Relaxed point defects in Sr2Cu2CoO2Se2 (I4/mmm)

Each is one defect in a periodic cell, named by the atoms that it adds and removes. Nearby atoms may have rearranged, and its site needn't be the most stable one. Unless it was free, the lattice is the bulk crystal's, which may come from another functional.

One Se vacancy (Co8Cu16O16Se15Sr16), relaxed in r2SCAN+rVV10:
71
Lattice="2.0096 -6.0289 9.0951 4.0192 4.0192 -18.1902 8.0384 8.0384 0" pbc="T T T"
Co 4.019 4.016 -18.18
Sr 6.045 6.032 -16.558
Se 8.039 8.036 -15.143
Cu 6.062 4.018 -13.766
Cu 4.016 2.73 -13.73
Cu 10.044 7.987 -13.657
Cu 8.059 6.028 -13.643
Se 6.007 1.995 -12.236
Se 10.053 6.014 -12.154
Se 10.068 10.04 -12.239
Sr 4.016 4.011 -10.716
Sr 8.019 4.014 -10.723
Sr 8.042 8.04 -10.718
Sr 12.061 8.043 -10.726
O 6.043 -0.039 -9.067
Co 2.009 2.007 -9.063
O 4.027 1.991 -9.103
Co 6.03 1.993 -9.07
O 8.033 1.995 -9.101
O 6.027 4.008 -9.111
O 10.044 4.017 -9.1
Co 6.029 6.026 -9.102
O 8.033 6.026 -9.104
Co 10.044 6.024 -9.073
O 12.084 6.013 -9.068
O 10.052 8.032 -9.104
Sr 4.032 -0.026 -7.475
Sr 4.041 4.001 -7.489
Sr 8.02 4 -7.491
Sr 12.042 4.01 -7.463
Se 2.015 2.011 -6.087
Se 10.041 6.024 -6.08
Se 6.029 1.897 -6
Se 6.023 6.021 -6.021
Cu 12.02 6.031 -4.673
Cu 6.029 -0.717 -4.63
Cu 2.009 0.014 -4.574
Cu 3.995 2.041 -4.572
Cu 8.05 2.053 -4.559
Cu 6.037 3.944 -4.575
Cu 8.051 6.004 -4.571
Cu 10.024 4.023 -4.549
Se 4.035 0.002 -3.137
Se 8.02 0.002 -3.136
Se 8.036 4.032 -3.056
Se 8.038 8.022 -3.122
Sr 2.019 2.011 -1.627
Sr 6.028 1.99 -1.64
Sr 10.064 6.035 -1.617
O 4.018 -2.007 -0.004
O 1.985 0.011 0.034
Co 4.023 -0.002 0.032
O 6.032 -0.003 -0.012
O 4.02 2.003 -0.011
O 8.039 2.012 -0.019
Co 4.019 4.016 0.002
O 6.032 4.023 -0.011
Co 8.038 4.029 0.019
O 10.043 4.03 -0.004
O 8.026 6.063 0.034
Sr 1.994 -1.99 1.628
Sr 6.049 2.024 1.598
Sr 10.027 2.021 1.608
Se 4.031 -0.002 3.029
Se 8.035 4.123 3.079
Cu 4.028 -2.029 4.535
Cu 6.02 0.007 4.538
Cu 8.024 2.082 4.507
Cu 10.07 3.985 4.508
Se 6.029 -2.002 6.018
Sr 8.028 -0.009 7.476
